Relaxed structures: P21/m ZrSe3(001) on F-43m GaAs(100)

3 cells of ZrSe3(001) on 4 of GaAs(100), with [100] along [001]; the film is strained by +4.3% and +0.1% in the plane and −0.5% along its normal. The learned potential PET-MAD placed the film on the substrate, for up to three pairs of terminations. DFT then relaxed up to 6 Å on each side of the interface, with the rest of the substrate held and the rest of the film rigid, and the same atoms of each slab alone.

The interface (32 As, 32 Ga, 54 Se and 18 Zr atoms), relaxed in r2SCAN+rVV10:
136
Lattice="3.9949 3.9949 0 -7.9899 7.9899 0 0 0 61.44" pbc="T T F"
Ga 0.001 -0.001 6.548
Ga -3.994 3.994 6.548
As -0.006 2.286 6.642
As -0.003 5.702 6.642
As -4.001 6.281 6.642
As -3.998 9.697 6.642
Ga 1.994 1.995 8.15
Ga -2.001 5.99 8.15
Ga 1.993 5.991 8.149
Ga -2.002 9.986 8.149
As -2 3.992 9.597
As 1.999 3.991 9.596
As -5.995 7.987 9.597
As -1.996 7.986 9.596
Ga 0 0 11.005
Ga -3.995 3.995 11.005
Ga 0 3.995 11.005
Ga -3.995 7.99 11.005
As 0 1.997 12.417
As -3.995 5.992 12.417
As 0 5.992 12.417
As -3.995 9.987 12.417
Ga -1.998 1.998 13.83
Ga 1.997 1.998 13.83
Ga -5.992 5.992 13.83
Ga -1.998 5.992 13.83
As -1.998 3.995 15.242
As 1.997 3.995 15.242
As -5.992 7.99 15.242
As -1.998 7.99 15.242
Ga 0 0 16.654
Ga -3.995 3.995 16.654
Ga 0 3.995 16.654
Ga -3.995 7.99 16.654
As 0 1.997 18.067
As -3.995 5.992 18.067
As 0 5.992 18.067
As -3.995 9.987 18.067
Ga -1.998 1.998 19.479
Ga 1.998 1.997 19.479
Ga -5.992 5.992 19.479
Ga -1.998 5.992 19.479
As -1.998 3.995 20.892
As 1.997 3.995 20.892
As -5.992 7.99 20.892
As -1.998 7.99 20.892
Ga -3.998 4 22.308
Ga 0.003 3.963 22.305
Ga -3.994 8.015 22.317
Ga -3.994 11.975 22.338
As 0.032 1.989 23.744
As -4.012 6.013 23.687
As -0.007 5.97 23.662
As -3.984 9.986 23.761
Ga -2.005 5.994 25.097
Ga 1.973 5.988 25.106
Ga -5.958 6.008 25.2
Ga -5.969 9.965 25.242
As -2.348 3.989 26.534
As 2.216 4.044 26.633
As -1.684 7.956 26.557
As -6.137 7.966 26.72
Ga -0.083 4.112 27.138
Ga -3.867 7.855 27.502
Se -0.56 4.926 29.71
Se 1.997 2.25 29.861
Se 3.651 3.92 29.931
Se -3.604 7.335 29.947
Se -1.624 9.309 29.929
Se 1.055 6.61 29.999
Zr -1.237 7.105 31.435
Zr -3.836 9.695 31.459
Zr 1.516 4.383 31.552
Se -0.503 2.408 32.413
Se -3.17 5.058 32.408
Se -5.863 7.729 32.432
Se 0.122 5.749 33.444
Se 2.842 3.05 33.487
Se -2.514 8.379 33.46
Zr 0.817 1.07 34.382
Zr -1.846 3.734 34.382
Zr -4.51 6.397 34.382
Se 0.295 3.286 35.992
Se -2.368 5.95 35.992
Se -5.032 8.613 35.992
Se -1.293 1.555 36.051
Se -3.957 4.218 36.051
Se -6.62 6.882 36.051
Se 2.687 3.018 39.242
Se 0.024 5.682 39.242
Se -2.639 8.345 39.242
Se 1.106 1.279 39.3
Se -1.557 3.943 39.3
Se -4.22 6.606 39.3
Zr 0.585 3.496 40.913
Zr -2.078 6.16 40.913
Zr -4.741 8.823 40.913
Se -1.421 1.494 41.827
Se -4.085 4.158 41.827
Se -6.748 6.821 41.827
Se 1.915 2.165 42.885
Se -0.749 4.828 42.885
Se -3.412 7.491 42.885
Zr -0.093 0.161 43.802
Zr -2.756 2.824 43.802
Zr -5.419 5.487 43.802
Se -0.615 2.376 45.412
Se -3.278 5.04 45.412
Se -5.941 7.703 45.412
Se 1.792 4.64 45.47
Se -0.872 7.303 45.47
Se -3.535 9.967 45.47
Se 0.197 0.37 48.72
Se 1.777 2.109 48.662
Se -2.467 3.033 48.72
Se -0.886 4.772 48.662
Se -5.13 5.696 48.72
Se -3.549 7.435 48.662
Zr -0.324 2.587 50.333
Zr -2.988 5.25 50.333
Zr -5.651 7.913 50.333
Se 1.667 4.581 51.258
Se -0.997 7.244 51.258
Se -3.66 9.907 51.258
Se 1.004 1.255 52.294
Se -1.659 3.918 52.294
Se -4.322 6.581 52.294
Zr 2.988 3.242 53.229
Zr 0.325 5.906 53.229
Zr -2.338 8.569 53.229
Se 2.486 5.413 54.849
Se -0.178 8.077 54.849
Se -2.841 10.74 54.849
Se 0.842 3.746 54.873
Se -1.822 6.409 54.873
Se -4.485 9.073 54.873

The strained slab of P21/m ZrSe3(001) alone (54 Se and 18 Zr atoms), relaxed in r2SCAN+rVV10:
72
Lattice="3.9949 3.9949 0 -7.9899 7.9899 0 0 0 38.4" pbc="T T F"
Se 2.006 2.233 6.714
Se 3.667 3.895 6.718
Se -0.657 4.896 6.714
Se 1.004 6.558 6.718
Se -3.32 7.559 6.714
Se -1.659 9.222 6.718
Zr 1.504 4.395 8.345
Zr -1.159 7.058 8.344
Zr -3.822 9.721 8.345
Se -0.495 2.395 9.251
Se -3.159 5.058 9.251
Se -5.822 7.721 9.251
Se 2.837 3.063 10.319
Se 0.173 5.726 10.319
Se -2.49 8.39 10.319
Zr 0.835 1.061 11.223
Zr -1.829 3.725 11.223
Zr -4.492 6.388 11.223
Se 0.313 3.277 12.833
Se -2.351 5.941 12.833
Se -5.014 8.604 12.833
Se -1.276 1.546 12.891
Se -3.939 4.21 12.891
Se -6.602 6.873 12.891
Se 1.124 1.271 16.141
Se 2.705 3.01 16.083
Se -1.539 3.934 16.141
Se 0.041 5.673 16.083
Se -4.203 6.597 16.141
Se -2.622 8.336 16.083
Zr 0.603 3.488 17.754
Zr -2.06 6.151 17.754
Zr -4.724 8.814 17.754
Se -1.404 1.486 18.668
Se -4.067 4.149 18.668
Se -6.73 6.812 18.668
Se 1.932 2.156 19.725
Se -0.731 4.819 19.725
Se -3.394 7.483 19.725
Zr -0.075 0.152 20.642
Zr -2.739 2.815 20.642
Zr -5.402 5.478 20.642
Se -0.597 2.368 22.253
Se 1.809 4.631 22.311
Se -3.26 5.031 22.253
Se -0.854 7.295 22.311
Se -5.924 7.694 22.253
Se -3.517 9.958 22.311
Se 1.795 2.1 25.502
Se -0.868 4.763 25.502
Se -3.532 7.426 25.502
Se 0.214 0.361 25.561
Se -2.449 3.024 25.561
Se -5.113 5.687 25.561
Zr -0.307 2.578 27.174
Zr -2.97 5.241 27.174
Zr -5.634 7.904 27.174
Se 1.684 4.572 28.098
Se -0.979 7.235 28.098
Se -3.643 9.899 28.098
Se 1.022 1.246 29.135
Se -1.642 3.909 29.135
Se -4.305 6.573 29.135
Zr 3.006 3.233 30.069
Zr 0.342 5.897 30.069
Zr -2.321 8.56 30.069
Se 0.859 3.737 31.714
Se 2.503 5.405 31.69
Se -1.804 6.401 31.714
Se -0.16 8.068 31.69
Se -4.468 9.064 31.714
Se -2.823 10.731 31.69

The interface (32 As, 32 Ga, 54 Se and 18 Zr atoms), relaxed in r2SCAN+rVV10:
136
Lattice="3.9949 3.9949 0 -7.9899 7.9899 0 0 0 64" pbc="T T F"
As 0.002 5.972 7.056
As -3.993 9.967 7.056
Ga -1.498 5.989 8.841
Ga 1.494 5.989 8.847
Ga -5.493 9.984 8.841
Ga -2.501 9.984 8.847
As -1.999 3.994 10.167
As 1.998 3.991 10.168
As -5.993 7.989 10.167
As -1.997 7.986 10.168
Ga 0 0.022 11.6
Ga -3.995 4.017 11.6
Ga -0.001 3.974 11.599
Ga -3.996 7.969 11.599
As 0 1.997 13.015
As -3.995 5.992 13.015
As 0 5.992 13.015
As -3.995 9.987 13.015
Ga -1.998 1.998 14.428
Ga 1.997 1.998 14.428
Ga -5.992 5.992 14.428
Ga -1.998 5.992 14.428
As -1.998 3.995 15.84
As 1.997 3.995 15.84
As -5.992 7.99 15.84
As -1.998 7.99 15.84
Ga 0 0 17.252
Ga -3.995 3.995 17.252
Ga 0 3.995 17.252
Ga -3.995 7.99 17.252
As 0 1.997 18.665
As -3.995 5.992 18.665
As 0 5.992 18.665
As -3.995 9.987 18.665
Ga -1.998 1.998 20.077
Ga 1.998 1.997 20.077
Ga -5.992 5.992 20.077
Ga -1.998 5.992 20.077
As -1.998 3.995 21.49
As 1.997 3.995 21.49
As -5.992 7.99 21.49
As -1.998 7.99 21.49
Ga 0 0 22.902
Ga -3.995 3.995 22.902
Ga 0 3.995 22.902
Ga -3.995 7.99 22.902
As 0.071 1.993 24.309
As -4.062 5.996 24.31
As 0 5.995 24.317
As -3.994 9.986 24.324
Ga -1.931 2.045 25.672
Ga -2.061 5.952 25.676
Ga -5.935 9.981 25.791
Ga -2.052 9.993 25.788
As -1.992 4 27.116
As 1.964 4.064 27.14
As -1.954 7.929 27.157
As -5.997 7.983 27.282
Ga -0.091 0.789 28.423
Ga -3.909 7.24 28.406
Ga -0.07 4.712 28.527
Ga 0.08 7.316 28.54
As 0.696 2.73 29.82
As -4.566 5.339 29.863
Se -5.723 8.127 31.842
Se -4.043 9.769 31.847
Se -0.575 2.556 31.946
Se -1.397 7.128 31.902
Se 1.417 4.583 31.969
Se -3.371 5.175 31.988
Zr -0.867 4.948 33.379
Zr 1.786 2.312 33.496
Zr -3.557 7.576 33.476
Se -0.205 0.277 34.43
Se -2.884 2.948 34.414
Se -5.584 5.61 34.431
Se 0.43 3.637 35.435
Se -2.216 6.243 35.423
Se -4.876 8.952 35.448
Zr -1.556 1.618 36.379
Zr -4.219 4.281 36.379
Zr -6.882 6.944 36.379
Se 0.586 1.17 37.989
Se 2.992 3.434 38.047
Se -2.078 3.833 37.989
Se 0.329 6.097 38.047
Se -4.741 6.497 37.989
Se -2.334 8.76 38.047
Se 0.315 3.566 41.239
Se -2.349 6.229 41.239
Se -5.012 8.892 41.239
Se -1.266 1.827 41.297
Se -3.93 4.49 41.297
Se -6.593 7.153 41.297
Zr 0.876 1.38 42.91
Zr -1.787 4.044 42.91
Zr -4.451 6.707 42.91
Se 2.864 3.373 43.824
Se 0.201 6.036 43.824
Se -2.462 8.7 43.824
Se -0.458 2.712 44.882
Se -3.121 5.375 44.882
Se -5.785 8.039 44.882
Zr 1.53 4.703 45.799
Zr -1.134 7.366 45.799
Zr -3.797 10.029 45.799
Se 3.671 4.255 47.409
Se 1.008 6.919 47.409
Se -1.656 9.582 47.409
Se 2.083 2.524 47.467
Se -0.581 5.187 47.467
Se -3.244 7.851 47.467
Se -0.595 2.656 50.659
Se 1.819 4.912 50.717
Se -3.259 5.319 50.659
Se -0.844 7.575 50.717
Se -5.922 7.982 50.659
Se -3.508 10.238 50.717
Zr -0.034 0.47 52.33
Zr -2.697 3.134 52.33
Zr -5.36 5.797 52.33
Se 1.957 2.465 53.254
Se -0.706 5.128 53.254
Se -3.369 7.791 53.254
Se -1.368 1.802 54.291
Se -4.032 4.465 54.291
Se -6.695 7.129 54.291
Zr 0.616 3.789 55.225
Zr -2.048 6.453 55.225
Zr -4.711 9.116 55.225
Se 2.776 3.297 56.846
Se 0.113 5.961 56.846
Se -2.55 8.624 56.846
Se 1.132 1.63 56.87
Se -1.531 4.293 56.87
Se -4.194 6.957 56.87
